Relaxed structures: HfN on CdZnTe2(001)

The contact is strained to fit the semiconductor's face, in one or more orientations, and the learned potential PET-MAD chose the terminations. DFT then relaxed each cell, with the semiconductor's middle held.

A periodic cell with two interfaces (Cd8Hf24N24Te16Zn6), relaxed in r2SCAN:
78
Lattice="4.4678 4.4678 0 -4.4678 4.4678 0 2.2465 -0.0222 39.7067" pbc="T T T"
Te -2.234 4.468 0
Te 2.234 4.468 0
Cd 2.234 2.234 1.724
Cd 2.234 6.702 1.724
Te 0 2.234 3.447
Te 0 6.702 3.447
Zn 0 4.468 4.912
Zn 4.468 4.468 4.912
Te -2.234 4.468 6.376
Te 2.234 4.468 6.376
Cd 2.236 2.236 8.103
Cd 2.236 6.704 8.103
Te 0.004 2.215 9.804
Te 0.004 6.682 9.804
Hf 0.023 2.221 12.613
Hf 0.023 6.689 12.613
N 2.256 2.221 12.757
Hf -2.21 4.455 12.807
N 0.024 4.455 12.8
Hf 2.257 4.455 12.807
N 4.492 4.455 12.8
N 2.256 6.689 12.757
N 0.024 2.221 14.926
N -2.211 4.456 14.922
N 2.257 4.456 14.922
N 0.024 6.689 14.926
Hf 2.257 2.222 15.02
Hf 0.023 4.455 15.047
Hf 4.491 4.455 15.047
Hf 2.257 6.689 15.02
Hf -2.21 4.455 17.215
Hf 2.258 4.455 17.215
Hf 0.023 2.222 17.293
N 2.257 2.222 17.304
N 0.024 4.456 17.299
N 4.492 4.456 17.299
Hf 0.023 6.69 17.293
N 2.257 6.689 17.304
N 0.023 2.222 19.499
N -2.211 4.457 19.493
Hf 0.023 4.456 19.5
N 2.257 4.457 19.493
Hf 4.491 4.456 19.5
N 0.023 6.69 19.499
Hf 2.257 2.223 19.574
Hf 2.257 6.69 19.574
Hf 0.023 2.222 21.748
Hf 0.023 6.69 21.748
Hf -2.211 4.456 21.777
Hf 2.257 4.456 21.777
N 2.257 2.222 21.862
N 0.023 4.456 21.867
N 4.491 4.456 21.867
N 2.257 6.69 21.862
N 0.023 2.222 24.034
Hf 2.257 2.223 23.983
N -2.21 4.457 24.001
N 2.258 4.457 24.001
N 0.023 6.69 24.034
Hf 2.257 6.69 23.983
Hf 0.023 4.456 24.179
Hf 4.491 4.456 24.179
Te 0.033 4.449 26.991
Te 4.501 4.448 26.991
Cd 0.001 2.214 28.69
Cd 0.001 6.682 28.69
Te 2.238 2.213 30.416
Te 2.238 6.681 30.416
Zn -2.221 4.447 31.875
Zn 2.247 4.447 31.875
Te 0.013 4.446 33.33
Te 4.48 4.446 33.33
Cd 0.013 2.212 35.054
Cd 0.013 6.679 35.054
Te 2.247 2.212 36.778
Te 2.246 6.679 36.778
Zn -2.221 4.446 38.242
Zn 2.247 4.446 38.242
